Relaxed structures from a DFT study of the Si vacancy at the C core of the basal 30° Shockley partial in SiC (P63mc)

They can include metastable forms and reference structures, such as a clean host or a free molecule. Learned potentials proposed many of the starting structures, and made any amorphous part.

The defect in the dipole's cell (C448Si447, charge -2), relaxed in r2SCAN:
895
Lattice="19.1785 -20.1684 -0.681 18.2296 20.1684 0.7312 0 0 12.3107" pbc="T T T"
Si 20.815 -2.201 0.131
C 15.364 -0.343 0.056
C 17.272 -17.958 0.194
Si 20.845 -17.337 0.197
C 20.891 -15.446 0.25
C 20.899 -5.355 0.244
Si 19.104 -4.729 0.234
C 19.055 -2.837 0.159
C 24.435 -2.801 0.183
Si 15.471 -2.221 0.201
Si 26.21 -2.138 0.195
C 15.553 -15.434 0.289
Si 19.118 -14.811 0.262
C 19.143 -12.915 0.294
C 24.507 -12.939 0.31
Si 15.585 -12.283 0.331
Si 20.928 -12.293 0.292
C 15.591 -10.399 0.332
C 20.933 -10.401 0.303
Si 17.369 -9.769 0.308
Si 22.716 -9.766 0.322
C 17.361 -7.88 0.291
C 22.708 -7.863 0.316
Si 15.579 -7.252 0.312
Si 20.919 -7.245 0.285
C 15.561 -5.378 0.286
Si 13.778 -4.736 0.347
Si 24.475 -4.698 0.277
C 13.74 -2.873 0.324
C 13.806 -12.9 0.372
C 10.258 -10.382 0.441
C 26.289 -10.41 0.376
Si 12.036 -9.759 0.39
Si 28.073 -9.778 0.44
C 12.031 -7.88 0.377
Si 10.257 -7.256 0.443
Si 26.287 -7.216 0.387
C 26.283 -5.302 0.356
C 28.068 -7.861 0.469
C 10.248 -5.388 0.467
Si 8.486 -4.756 0.544
Si 29.898 -4.702 0.541
C 31.675 -5.355 0.594
C 8.465 -2.896 0.614
C 29.943 -2.803 0.603
Si 10.184 -2.092 0.581
C 3.227 -2.844 0.681
Si 5.013 -2.221 0.676
Si 31.757 -2.194 0.691
C 5.101 -0.329 0.764
C 31.883 -0.298 0.839
Si 8.78 0.069 0.774
Si 3.349 0.308 0.784
Si 35.427 0.32 0.842
Si 30.145 0.344 0.912
C 3.434 2.199 0.874
Si 7.087 2.732 0.934
C 8.893 2.026 0.979
C 30.204 2.243 1.028
Si 33.743 2.846 0.964
C 7.105 4.652 0.987
Si 5.317 5.318 0.96
Si 7.117 7.848 1.031
Si 28.481 2.974 1.144
Si 10.694 5.241 1.083
Si 32.019 5.378 1.074
C 10.689 7.182 1.102
Si 12.444 2.544 1.203
C 12.462 4.56 1.159
C 28.492 4.83 1.166
Si 26.71 5.425 1.242
C 26.709 7.302 1.237
Si 12.467 7.827 1.175
Si 28.488 7.914 1.181
C 12.462 9.739 1.198
Si 14.245 10.376 1.248
Si 24.93 10.408 1.239
C 24.933 12.289 1.242
Si 12.473 12.915 1.241
C 25 2.254 1.313
C 17.862 4.718 1.334
C 23.183 4.754 1.317
Si 16.065 5.328 1.29
Si 21.402 5.371 1.332
C 16.051 7.231 1.257
C 21.385 7.264 1.302
Si 17.823 7.866 1.288
Si 23.154 7.899 1.284
C 17.817 9.758 1.284
C 23.152 9.779 1.272
Si 19.596 10.395 1.292
C 14.253 12.282 1.276
C 19.605 12.29 1.306
Si 17.829 12.91 1.31
Si 23.163 12.913 1.285
C 17.855 14.801 1.345
C 23.179 14.794 1.321
Si 16.085 15.434 1.34
Si 25.073 0.353 1.434
C 14.308 2.131 1.363
C 19.701 2.212 1.413
Si 17.902 2.824 1.401
Si 23.222 2.865 1.366
Si 21.417 15.433 1.352
C 16.136 17.331 1.404
Si 17.929 17.962 1.424
C 23.345 -0.298 1.52
Si 19.796 0.316 1.521
C 18.008 19.858 1.501
C 18.054 -0.328 1.556
Si 14.361 0.227 1.568
C 19.935 -17.961 1.722
Si 18.172 -17.33 1.741
C 16.397 -2.853 1.738
C 21.733 -2.824 1.693
Si 18.143 -2.213 1.684
Si 23.501 -2.182 1.686
C 18.217 -15.44 1.796
Si 16.448 -14.804 1.828
Si 21.798 -14.819 1.797
C 21.821 -12.919 1.829
Si 18.253 -12.29 1.838
Si 23.611 -12.302 1.846
C 18.261 -10.404 1.844
Si 20.04 -9.769 1.84
C 20.032 -7.874 1.826
Si 18.247 -7.252 1.822
C 18.228 -5.368 1.786
C 23.585 -5.336 1.818
Si 16.438 -4.738 1.804
Si 21.783 -4.719 1.776
C 27.21 -2.722 1.815
C 12.691 -0.451 1.784
C 16.471 -12.912 1.86
Si 12.924 -12.269 1.922
C 12.927 -10.394 1.919
C 23.611 -10.401 1.865
Si 14.702 -9.766 1.878
Si 25.396 -9.766 1.906
C 14.695 -7.882 1.861
C 25.389 -7.851 1.915
Si 12.913 -7.257 1.906
Si 23.599 -7.233 1.859
C 12.894 -5.386 1.901
Si 27.193 -4.657 1.901
Si 12.832 -2.228 1.867
Si 9.367 -9.763 1.99
C 9.365 -7.889 1.986
Si 7.593 -7.267 2.047
Si 28.967 -7.23 2.026
C 28.978 -5.321 2.047
Si 11.113 -4.742 1.993
C 7.597 -5.399 2.082
Si 5.838 -4.752 2.135
C 11.067 -2.855 2.053
Si 29.054 -2.161 2.144
Si 32.584 -4.726 2.158
C 5.853 -2.867 2.205
C 32.635 -2.827 2.228
Si 7.634 -2.27 2.189
Si 2.356 -2.21 2.23
Si 34.436 -2.203 2.27
C 7.755 -0.387 2.298
C 2.43 -0.315 2.302
Si 0.677 0.317 2.321
Si 6.013 0.28 2.319
Si 27.637 0.551 2.348
C 34.525 -0.307 2.369
Si 32.766 0.329 2.405
C 6.126 2.168 2.446
Si 4.353 2.816 2.43
C 29.276 -0.293 2.456
C 32.847 2.22 2.498
C 4.397 4.709 2.485
Si 8.01 5.287 2.546
Si 9.798 2.682 2.59
Si 31.095 2.863 2.569
C 9.79 4.618 2.601
C 31.126 4.752 2.619
C 8.009 7.209 2.573
Si 9.796 7.829 2.631
C 27.621 2.37 2.706
Si 13.37 5.255 2.717
Si 29.371 5.423 2.698
C 13.365 7.188 2.715
C 29.376 7.3 2.711
C 9.787 9.744 2.664
Si 11.569 10.38 2.728
C 11.595 2.07 2.837
Si 25.852 2.92 2.824
C 15.18 4.683 2.819
C 25.828 4.793 2.798
Si 24.054 5.398 2.842
C 18.721 7.25 2.833
C 24.044 7.284 2.821
Si 15.143 7.839 2.78
Si 20.492 7.881 2.838
Si 25.818 7.91 2.783
C 15.139 9.743 2.791
C 20.487 9.768 2.829
C 25.817 9.783 2.77
Si 16.921 10.383 2.821
Si 22.263 10.404 2.816
C 11.57 12.293 2.763
C 16.932 12.284 2.842
C 22.271 12.291 2.825
Si 15.153 12.908 2.826
Si 20.498 12.914 2.848
C 17.028 2.194 2.945
C 22.357 2.229 2.922
Si 15.208 2.782 2.889
Si 20.572 2.844 2.938
C 20.527 4.734 2.88
Si 18.74 5.352 2.867
C 15.18 14.803 2.862
C 20.52 14.8 2.883
Si 18.754 15.434 2.895
C 26.056 -0.247 2.988
Si 22.444 0.334 3.039
C 18.799 17.328 2.954
C 15.418 -0.351 3.112
C 20.702 -0.313 3.081
Si 17.14 0.296 3.07
C 19.055 -2.837 3.238
Si 20.814 -2.2 3.21
Si 11.809 0.182 3.244
C 17.272 -17.957 3.271
Si 20.84 -17.334 3.273
C 20.889 -15.443 3.326
Si 19.116 -14.81 3.339
C 20.899 -5.356 3.323
Si 19.104 -4.729 3.312
C 24.451 -2.788 3.259
Si 15.488 -2.23 3.268
Si 26.237 -2.118 3.278
C 15.554 -15.433 3.366
C 13.806 -12.901 3.45
C 19.142 -12.914 3.372
C 24.5 -12.927 3.388
Si 15.586 -12.285 3.408
Si 20.928 -12.292 3.369
C 15.593 -10.404 3.409
C 20.933 -10.4 3.381
Si 17.371 -9.772 3.385
Si 22.716 -9.767 3.398
C 17.367 -7.884 3.368
C 22.708 -7.865 3.393
Si 15.586 -7.262 3.388
Si 20.919 -7.246 3.363
C 15.572 -5.389 3.362
C 26.285 -5.301 3.432
Si 13.789 -4.768 3.418
Si 24.48 -4.691 3.354
C 13.761 -2.912 3.382
C 10.256 -10.385 3.521
C 26.289 -10.408 3.453
Si 12.037 -9.768 3.468
Si 28.073 -9.776 3.514
C 12.034 -7.894 3.457
C 28.068 -7.86 3.545
Si 10.256 -7.28 3.516
Si 26.287 -7.215 3.463
C 10.249 -5.42 3.538
Si 8.48 -4.792 3.626
Si 29.896 -4.703 3.623
C 31.675 -5.354 3.672
C 8.47 -2.929 3.701
C 29.939 -2.805 3.693
Si 10.235 -2.328 3.664
C 3.215 -2.847 3.759
Si 4.994 -2.222 3.755
Si 31.752 -2.189 3.775
C 5.065 -0.329 3.829
C 31.863 -0.294 3.935
Si 8.589 0.245 3.885
Si 3.327 0.311 3.854
Si 35.429 0.32 3.92
C 3.427 2.202 3.95
Si 30.105 0.352 4.007
Si 7.042 2.794 4.017
Si 33.743 2.847 4.041
Si 5.305 5.336 4.038
C 8.81 2.129 4.071
C 30.207 2.241 4.112
C 7.082 4.69 4.066
Si 7.114 7.852 4.107
C 10.215 -0.522 4.181
Si 28.476 2.93 4.23
C 28.487 4.805 4.248
Si 10.698 5.277 4.161
Si 32.019 5.378 4.152
C 10.689 7.2 4.178
Si 12.472 7.831 4.244
Si 12.53 2.763 4.337
C 12.498 4.667 4.27
Si 26.712 5.419 4.321
C 16.049 7.233 4.331
C 26.709 7.298 4.315
Si 28.487 7.914 4.26
C 12.465 9.741 4.271
C 23.151 9.777 4.35
Si 14.247 10.378 4.324
Si 24.929 10.405 4.318
C 24.932 12.284 4.324
Si 12.474 12.916 4.317
C 14.355 2.175 4.45
C 24.999 2.263 4.388
Si 23.222 2.866 4.441
C 17.861 4.719 4.409
C 23.182 4.754 4.394
Si 16.065 5.33 4.361
Si 21.401 5.371 4.409
C 21.384 7.264 4.38
Si 17.823 7.866 4.363
Si 23.153 7.898 4.362
C 17.817 9.759 4.362
Si 19.596 10.395 4.369
C 14.254 12.284 4.353
C 19.605 12.289 4.384
Si 17.829 12.91 4.387
Si 23.162 12.91 4.364
C 17.856 14.801 4.423
C 23.174 14.789 4.401
Si 16.085 15.434 4.418
Si 21.413 15.43 4.43
Si 25.112 0.37 4.495
C 19.704 2.213 4.49
Si 17.907 2.826 4.474
C 16.136 17.331 4.481
Si 17.928 17.962 4.503
C 18.058 -0.323 4.64
C 23.364 -0.289 4.582
Si 14.536 0.276 4.625
Si 19.799 0.317 4.602
C 18.009 19.858 4.581
C 12.852 -0.383 4.743
C 19.934 -17.96 4.801
Si 18.17 -17.33 4.82
C 16.397 -2.85 4.82
C 21.736 -2.821 4.769
Si 18.146 -2.21 4.764
Si 23.505 -2.174 4.759
C 18.216 -15.44 4.874
Si 16.448 -14.804 4.906
Si 21.792 -14.813 4.875
C 16.471 -12.911 4.94
C 21.817 -12.914 4.907
Si 18.253 -12.289 4.917
Si 23.608 -12.296 4.925
C 18.261 -10.403 4.924
C 23.611 -10.398 4.943
Si 20.04 -9.769 4.918
C 14.708 -7.895 4.939
C 20.032 -7.874 4.905
Si 18.247 -7.252 4.9
Si 23.599 -7.232 4.935
C 18.228 -5.367 4.865
C 23.585 -5.336 4.893
Si 16.439 -4.737 4.883
Si 21.784 -4.717 4.853
C 27.2 -2.732 4.896
Si 12.888 -2.265 4.906
Si 12.924 -12.269 5.001
C 12.929 -10.394 5
Si 14.708 -9.773 4.956
Si 25.396 -9.763 4.983
C 25.39 -7.849 4.992
Si 12.931 -7.283 4.985
C 12.93 -5.427 4.979
Si 27.19 -4.66 4.979
Si 9.367 -9.762 5.072
C 9.367 -7.886 5.072
Si 7.592 -7.271 5.129
Si 28.967 -7.231 5.104
C 28.976 -5.324 5.126
Si 11.16 -4.832 5.062
C 11.176 -3.009 5.087
C 7.592 -5.404 5.165
Si 5.834 -4.753 5.212
Si 32.586 -4.727 5.235
Si 7.61 -2.248 5.245
Si 29.025 -2.149 5.222
C 5.845 -2.869 5.275
C 32.64 -2.83 5.304
Si 2.357 -2.209 5.313
Si 34.438 -2.203 5.347
C 7.615 -0.359 5.346
C 2.436 -0.314 5.39
C 34.532 -0.307 5.445
Si 0.679 0.317 5.404
Si 5.934 0.302 5.395
C 29.164 -0.263 5.517
Si 32.778 0.33 5.474
C 6.098 2.189 5.522
Si 4.337 2.83 5.509
C 32.851 2.221 5.576
Si 31.099 2.865 5.643
C 4.387 4.72 5.562
Si 8.005 5.306 5.622
Si 9.802 2.736 5.653
C 9.795 4.654 5.676
C 31.128 4.754 5.696
C 8.007 7.221 5.652
Si 9.794 7.842 5.71
C 9.788 9.752 5.741
C 27.592 2.374 5.78
Si 13.393 5.326 5.815
Si 29.372 5.425 5.768
C 13.375 7.23 5.798
C 29.377 7.301 5.787
C 25.817 9.783 5.85
Si 11.571 10.383 5.804
C 11.571 12.295 5.839
C 10.252 -0.504 5.922
C 11.638 2.161 5.871
Si 25.837 2.93 5.899
C 15.19 4.71 5.904
C 25.822 4.8 5.878
Si 18.739 5.354 5.945
Si 24.05 5.402 5.92
C 18.72 7.251 5.911
C 24.042 7.286 5.899
Si 15.152 7.857 5.859
Si 20.491 7.881 5.916
Si 25.818 7.91 5.86
C 15.145 9.754 5.869
C 20.487 9.768 5.907
Si 16.925 10.388 5.898
Si 22.264 10.403 5.895
C 16.934 12.287 5.92
C 22.271 12.291 5.906
Si 15.155 12.909 5.903
Si 20.499 12.914 5.927
C 15.182 14.803 5.94
C 25.95 -0.284 6.045
C 17.041 2.204 6.028
C 22.36 2.23 6.001
Si 15.235 2.816 5.98
Si 20.573 2.844 6.016
C 20.527 4.734 5.958
C 20.52 14.8 5.963
Si 18.754 15.434 5.974
C 18.799 17.329 6.035
Si 11.889 0.278 6.148
Si 22.456 0.335 6.109
Si 27.591 0.555 6.142
C 15.425 -0.331 6.21
C 20.71 -0.311 6.16
Si 17.156 0.308 6.162
C 19.056 -2.834 6.318
C 24.434 -2.8 6.339
Si 20.816 -2.199 6.288
C 17.272 -17.957 6.351
Si 20.838 -17.333 6.353
C 15.553 -15.434 6.446
C 20.887 -15.442 6.405
Si 19.115 -14.809 6.418
Si 20.927 -12.29 6.448
C 17.364 -7.88 6.447
Si 20.919 -7.244 6.441
C 15.566 -5.375 6.443
C 20.899 -5.354 6.4
Si 19.104 -4.727 6.391
Si 24.474 -4.697 6.432
Si 15.499 -2.217 6.353
Si 26.209 -2.138 6.35
C 13.806 -12.901 6.53
C 19.141 -12.914 6.45
C 24.5 -12.926 6.465
Si 15.585 -12.284 6.489
C 15.593 -10.402 6.492
C 20.933 -10.399 6.46
C 26.288 -10.403 6.53
Si 12.037 -9.764 6.549
Si 17.37 -9.77 6.465
Si 22.716 -9.764 6.477
C 12.034 -7.886 6.538
C 22.708 -7.862 6.471
Si 15.582 -7.254 6.467
Si 26.287 -7.215 6.542
C 26.283 -5.301 6.511
Si 13.785 -4.744 6.495
C 13.755 -2.861 6.462
Si 10.267 -2.294 6.547
C 10.257 -10.383 6.602
Si 28.073 -9.773 6.594
C 28.069 -7.858 6.624
Si 10.258 -7.267 6.606
C 10.256 -5.399 6.626
C 31.675 -5.354 6.749
Si 8.489 -4.769 6.689
Si 29.897 -4.702 6.696
C 8.498 -2.895 6.736
C 3.225 -2.844 6.84
C 29.943 -2.803 6.758
Si 5.009 -2.218 6.836
Si 31.757 -2.193 6.846
Si 8.687 0.256 6.78
C 5.081 -0.325 6.934
Si 3.335 0.312 6.95
C 31.883 -0.298 6.995
Si 35.427 0.32 7
C 3.424 2.203 7.03
Si 30.145 0.345 7.067
C 8.842 2.129 7.116
Si 7.053 2.789 7.081
Si 33.743 2.846 7.121
C 7.087 4.69 7.139
Si 5.305 5.337 7.114
C 30.204 2.243 7.183
Si 10.697 5.301 7.244
Si 32.019 5.378 7.231
Si 7.112 7.859 7.186
Si 28.481 2.974 7.299
C 12.505 4.717 7.343
C 28.491 4.83 7.323
C 10.689 7.218 7.257
Si 12.474 7.848 7.329
Si 28.488 7.913 7.339
Si 12.528 2.829 7.394
Si 16.071 5.343 7.447
Si 26.71 5.424 7.398
C 16.051 7.243 7.412
C 26.709 7.301 7.393
Si 17.825 7.87 7.443
Si 23.153 7.899 7.44
C 12.466 9.752 7.352
C 17.819 9.762 7.44
C 23.152 9.778 7.429
Si 14.25 10.383 7.403
Si 19.597 10.396 7.448
Si 24.929 10.407 7.399
C 14.255 12.287 7.431
C 24.933 12.287 7.406
Si 12.474 12.917 7.395
Si 23.163 12.913 7.445
C 14.348 2.207 7.521
C 24.999 2.254 7.469
Si 23.221 2.865 7.522
C 17.863 4.723 7.491
C 23.182 4.754 7.473
Si 21.4 5.371 7.488
C 21.384 7.264 7.458
C 19.605 12.291 7.463
Si 17.83 12.912 7.466
C 17.855 14.802 7.502
C 23.179 14.794 7.483
Si 16.084 15.435 7.496
Si 21.417 15.432 7.51
Si 25.073 0.353 7.59
C 19.705 2.215 7.571
Si 17.91 2.832 7.56
C 16.135 17.332 7.56
Si 17.927 17.962 7.583
C 12.739 -0.32 7.734
C 18.057 -0.32 7.723
C 23.344 -0.297 7.678
Si 14.485 0.311 7.701
Si 19.801 0.319 7.684
C 18.008 19.858 7.663
Si 18.145 -2.208 7.845
Si 23.501 -2.182 7.843
C 19.936 -17.96 7.88
Si 18.172 -17.33 7.898
C 18.225 -5.364 7.944
Si 21.782 -4.718 7.932
C 16.392 -2.841 7.903
C 21.733 -2.823 7.85
C 18.217 -15.44 7.952
Si 16.449 -14.803 7.985
Si 21.795 -14.817 7.952
C 16.472 -12.911 8.018
C 21.819 -12.917 7.984
Si 18.253 -12.288 7.995
Si 23.608 -12.295 8.003
C 18.26 -10.401 8.002
C 23.611 -10.397 8.021
Si 14.701 -9.761 8.034
Si 20.039 -9.767 7.997
C 14.693 -7.873 8.016
C 20.031 -7.872 7.983
Si 18.245 -7.249 7.979
Si 23.599 -7.232 8.015
C 23.584 -5.336 7.974
Si 16.436 -4.73 7.964
C 27.209 -2.722 7.97
Si 12.848 -2.193 7.99
Si 12.924 -12.266 8.08
C 12.927 -10.39 8.079
Si 25.396 -9.763 8.063
C 25.39 -7.85 8.071
Si 12.913 -7.242 8.062
C 12.896 -5.359 8.055
Si 11.123 -4.707 8.147
Si 27.193 -4.657 8.057
Si 9.368 -9.755 8.152
C 9.37 -7.876 8.154
Si 7.597 -7.256 8.207
Si 28.968 -7.229 8.182
C 7.61 -5.381 8.241
C 28.978 -5.321 8.203
C 11.084 -2.782 8.169
Si 5.851 -4.739 8.288
Si 32.584 -4.726 8.314
C 5.892 -2.85 8.349
Si 7.69 -2.236 8.317
Si 29.054 -2.161 8.299
C 32.635 -2.827 8.384
Si 2.36 -2.208 8.389
Si 34.435 -2.203 8.426
C 7.851 -0.351 8.393
C 2.437 -0.313 8.471
C 34.524 -0.307 8.526
Si 0.681 0.317 8.484
Si 6.054 0.291 8.457
Si 27.637 0.551 8.503
C 29.276 -0.293 8.611
Si 32.766 0.329 8.561
C 6.122 2.181 8.59
Si 4.349 2.819 8.582
C 4.393 4.714 8.638
C 32.847 2.22 8.655
Si 9.787 2.746 8.712
Si 31.094 2.863 8.725
C 9.782 4.666 8.749
Si 7.999 5.314 8.701
C 8.004 7.227 8.728
C 31.126 4.752 8.775
Si 9.792 7.845 8.791
C 9.788 9.754 8.822
C 11.613 2.222 8.872
C 27.621 2.37 8.862
Si 13.39 5.333 8.902
Si 29.371 5.424 8.855
C 13.374 7.236 8.882
C 29.377 7.301 8.868
Si 15.152 7.86 8.942
Si 25.819 7.912 8.939
C 15.145 9.756 8.948
C 25.819 9.786 8.928
Si 11.571 10.385 8.886
C 11.571 12.296 8.919
Si 25.852 2.92 8.979
C 15.187 4.717 8.985
C 20.526 4.735 9.037
C 25.828 4.794 8.954
Si 18.739 5.355 9.026
Si 24.054 5.399 8.997
C 18.72 7.252 8.99
C 24.045 7.285 8.977
Si 20.492 7.882 8.995
C 20.487 9.769 8.985
Si 16.926 10.389 8.977
Si 22.264 10.405 8.973
C 16.933 12.288 8.998
C 22.27 12.292 8.983
Si 15.154 12.91 8.982
Si 20.499 12.915 9.005
C 15.18 14.804 9.018
C 20.521 14.802 9.041
C 26.056 -0.247 9.144
C 17.03 2.206 9.107
C 22.356 2.23 9.08
Si 15.224 2.823 9.065
Si 20.571 2.845 9.098
Si 18.755 15.435 9.052
C 18.802 17.329 9.112
C 20.699 -0.312 9.243
Si 17.131 0.308 9.238
Si 22.443 0.335 9.197
Si 11.866 0.369 9.219
C 15.385 -0.324 9.278
C 17.273 -17.958 9.428
Si 20.847 -17.337 9.43
C 19.052 -2.834 9.398
C 24.451 -2.788 9.415
Si 15.474 -2.207 9.433
Si 20.812 -2.199 9.368
Si 26.237 -2.118 9.434
C 15.554 -15.433 9.522
C 20.892 -15.445 9.483
Si 19.118 -14.811 9.496
C 19.143 -12.915 9.528
C 24.497 -12.924 9.543
Si 20.928 -12.292 9.526
C 20.933 -10.4 9.537
Si 17.367 -9.766 9.542
C 17.358 -7.875 9.524
C 22.707 -7.864 9.55
Si 15.576 -7.245 9.545
Si 20.918 -7.244 9.52
C 15.554 -5.366 9.519
C 20.898 -5.355 9.479
Si 19.102 -4.727 9.47
Si 24.481 -4.691 9.509
C 13.724 -2.832 9.542
C 13.807 -12.9 9.606
Si 15.585 -12.281 9.565
C 15.591 -10.397 9.567
C 26.289 -10.406 9.611
Si 12.037 -9.754 9.624
Si 22.716 -9.766 9.556
C 12.033 -7.872 9.612
Si 26.287 -7.215 9.62
C 26.285 -5.301 9.587
Si 13.771 -4.715 9.577
C 10.259 -10.379 9.678
Si 28.073 -9.775 9.674
C 28.069 -7.859 9.702
Si 10.263 -7.238 9.678
C 10.266 -5.356 9.705
C 31.674 -5.354 9.828
Si 8.501 -4.738 9.777
Si 29.896 -4.703 9.779
C 8.521 -2.859 9.845
C 29.938 -2.805 9.848
Si 10.285 -2.153 9.828
C 3.234 -2.84 9.911
Si 5.024 -2.216 9.903
Si 31.751 -2.189 9.931
C 5.131 -0.324 9.987
Si 3.364 0.31 10.013
Si 8.681 0.315 10.011
C 10.397 -0.254 10.125
C 31.862 -0.294 10.091
Si 35.429 0.32 10.076
C 3.439 2.199 10.107
Si 30.104 0.352 10.162
C 8.791 2.182 10.19
Si 7.033 2.812 10.158
Si 33.743 2.847 10.197
C 7.074 4.703 10.216
Si 5.301 5.341 10.192
C 30.206 2.241 10.267
Si 10.689 5.285 10.322
Si 32.02 5.379 10.307
C 10.685 7.207 10.336
Si 7.112 7.854 10.266
Si 12.486 2.796 10.442
Si 28.476 2.93 10.386
C 12.492 4.698 10.42
C 28.487 4.806 10.404
Si 12.47 7.837 10.414
Si 28.488 7.917 10.415
C 12.465 9.746 10.433
C 24.999 2.263 10.543
Si 16.065 5.337 10.532
Si 26.713 5.42 10.476
C 16.049 7.239 10.493
C 21.385 7.265 10.535
C 26.711 7.3 10.47
Si 17.823 7.868 10.523
Si 23.154 7.9 10.517
C 17.818 9.761 10.518
C 23.153 9.78 10.505
Si 14.248 10.38 10.482
Si 19.596 10.396 10.526
Si 24.93 10.411 10.474
C 14.254 12.285 10.509
C 19.605 12.29 10.54
C 24.934 12.292 10.479
Si 12.473 12.916 10.474
Si 17.829 12.911 10.544
Si 23.164 12.917 10.519
C 14.32 2.203 10.595
C 19.698 2.214 10.65
Si 17.9 2.828 10.642
Si 23.222 2.866 10.597
C 17.86 4.721 10.571
C 23.182 4.755 10.55
Si 21.402 5.372 10.565
C 17.855 14.802 10.579
C 23.182 14.798 10.554
Si 16.085 15.435 10.574
Si 21.42 15.435 10.584
C 16.137 17.331 10.637
C 23.365 -0.289 10.738
Si 25.113 0.37 10.651
Si 17.929 17.962 10.659
C 18.009 19.858 10.739
C 12.758 -0.334 10.8
C 18.035 -0.322 10.802
Si 14.454 0.307 10.801
Si 19.786 0.317 10.762
C 21.737 -2.821 10.924
Si 18.135 -2.209 10.922
Si 23.506 -2.175 10.914
C 19.939 -17.962 10.956
Si 18.174 -17.331 10.975
C 18.218 -15.441 11.029
Si 21.798 -14.818 11.032
C 18.222 -5.365 11.02
C 23.585 -5.336 11.048
Si 16.431 -4.731 11.04
Si 21.784 -4.717 11.008
C 16.383 -2.844 10.976
Si 16.449 -14.804 11.061
C 16.471 -12.911 11.094
C 21.82 -12.918 11.063
Si 18.253 -12.289 11.072
Si 23.61 -12.3 11.083
C 18.26 -10.402 11.078
C 23.612 -10.4 11.101
Si 14.701 -9.76 11.111
Si 20.039 -9.768 11.074
Si 25.396 -9.765 11.141
C 14.693 -7.875 11.094
C 20.03 -7.873 11.06
C 25.39 -7.85 11.148
Si 12.915 -7.242 11.14
Si 18.244 -7.249 11.056
Si 23.599 -7.232 11.091
C 12.899 -5.366 11.135
Si 27.191 -4.66 11.135
C 27.201 -2.732 11.051
Si 12.845 -2.169 11.126
C 11.487 0.466 11.135
Si 12.924 -12.265 11.155
C 12.927 -10.388 11.153
Si 9.369 -9.752 11.224
C 9.37 -7.871 11.221
Si 7.596 -7.254 11.279
Si 28.967 -7.231 11.26
C 7.604 -5.381 11.312
C 28.976 -5.325 11.282
Si 11.13 -4.711 11.254
C 11.105 -2.823 11.329
Si 5.844 -4.743 11.365
Si 32.586 -4.728 11.39
C 5.866 -2.859 11.427
Si 7.645 -2.242 11.399
Si 29.025 -2.149 11.378
C 32.64 -2.83 11.459
Si 2.366 -2.208 11.463
Si 34.438 -2.203 11.502
C 7.76 -0.36 11.51
C 2.45 -0.314 11.537
C 34.531 -0.308 11.6
Si 0.687 0.316 11.556
Si 6.026 0.292 11.56
Si 32.778 0.33 11.629
C 29.164 -0.263 11.672
C 6.126 2.178 11.676
C 32.85 2.221 11.731
Si 4.356 2.818 11.666
C 4.395 4.712 11.718
C 11.506 1.922 11.792
Si 9.767 2.689 11.774
Si 31.098 2.865 11.798
C 9.789 4.62 11.829
Si 8.007 5.289 11.777
C 8.007 7.21 11.808
C 27.593 2.374 11.935
C 31.128 4.754 11.851
Si 29.373 5.426 11.923
C 29.378 7.302 11.941
Si 9.794 7.832 11.871
C 9.787 9.746 11.901
C 25.823 4.8 12.033
Si 13.372 5.283 11.986
C 13.368 7.206 11.966
Si 15.145 7.847 12.021
Si 25.82 7.913 12.015
C 15.141 9.748 12.026
C 25.82 9.787 12.003
Si 11.569 10.381 11.964
Si 22.264 10.405 12.049
C 11.57 12.293 11.997
Si 15.198 2.796 12.146
Si 25.838 2.931 12.054
C 15.179 4.696 12.066
C 20.528 4.734 12.114
Si 18.74 5.353 12.103
Si 24.051 5.403 12.075
C 18.722 7.251 12.067
C 24.044 7.288 12.054
Si 20.492 7.882 12.072
C 20.487 9.769 12.063
Si 16.922 10.385 12.055
C 16.932 12.285 12.075
C 22.271 12.294 12.058
Si 15.154 12.908 12.06
Si 20.499 12.915 12.081
C 15.181 14.802 12.096
C 20.522 14.803 12.116
Si 18.756 15.435 12.129
C 25.951 -0.284 12.2
C 17.016 2.198 12.186
C 22.359 2.23 12.156
Si 20.572 2.843 12.173
C 18.805 17.33 12.187
C 20.708 -0.313 12.312
Si 17.108 0.3 12.326
Si 22.454 0.334 12.263
Si 27.592 0.555 12.297
